Relaxed point defects in AlAsTiGeO8 (P31)

Each is one defect in a periodic cell, named by the atoms that it adds and removes. Nearby atoms may have rearranged, and its site needn't be the most stable one. Unless it was free, the lattice is the bulk crystal's, which may come from another functional.

One O vacancy (Al6As6Ge6O47Ti6), relaxed in HSE06:
71
Lattice="-10.4211 0 0 5.2106 -9.025 0 0 0 11.5594" pbc="T T T"
Ge 1.418 -6.759 0.132
Al -1.138 -2.094 0.063
O -4.455 -5.202 0.415
O -1.813 -0.595 0.673
O -7.083 -0.519 0.664
O 0.855 -5.251 0.809
O -6.63 -3.288 1.087
O -3.863 -7.688 1.281
O 1.355 -7.979 1.413
O -1.084 -3.234 1.361
Ti -5.457 -4.448 1.797
Al -2.847 -8.952 1.976
Ge -0.186 -4.528 1.994
As -2.754 -0.168 2.027
O -9.126 -1.235 2.546
O -1.224 -5.697 2.756
O -6.233 -5.628 2.773
O -4.286 -3.47 2.79
O 3.506 -8.365 3.068
O -1.861 -8.414 3.294
O 0.866 -3.884 3.3
Ti -3.614 -2.132 3.718
As -9.064 -2.338 3.79
Ge -1.2 -6.982 3.931
Al -6.378 -6.948 3.899
O -7.475 -2.542 4.291
O -4.726 -7.308 4.487
O -2.118 -2.535 4.471
O 0.386 -7.221 4.599
O -4.774 -1.563 4.93
O 0.488 -1.845 5.122
O 3.052 -6.466 5.24
O -2.222 -6.423 5.291
Ti -6.408 -1.915 5.69
As -3.828 -6.72 5.754
Ge 1.469 -6.619 5.832
Al -1.106 -2.091 5.827
O -4.415 -5.227 6.234
O -7.097 -0.524 6.449
O -1.707 -0.526 6.414
O 0.875 -5.147 6.537
O -6.343 -3.206 6.924
O -3.881 -7.711 7.087
O -1.154 -3.265 7.089
O 1.459 -7.828 7.152
Ti -5.459 -4.602 7.663
Ge -0.226 -4.532 7.744
As -2.67 -0.003 7.668
Al -2.873 -8.982 7.768
O -3.671 -1.24 8.191
O -9.213 -1.238 8.277
O -6.446 -5.817 8.422
O -1.188 -5.792 8.449
O -4.345 -3.988 8.919
O 3.437 -8.512 8.965
O -1.91 -8.448 9.1
O 0.775 -3.874 9.071
As 1.279 -2.325 9.539
Ti -3.692 -2.462 9.618
Ge -1.22 -7.011 9.703
Al 3.957 -6.997 9.708
O -7.535 -2.52 9.972
O -4.789 -7.291 10.253
O -2.119 -2.68 10.301
O 0.343 -7.268 10.399
O -4.803 -1.858 10.903
O 0.451 -1.812 10.886
O -2.274 -6.381 11.006
O 2.987 -6.542 11.058
Ti -6.52 -1.964 11.442
As -3.865 -6.7 11.503
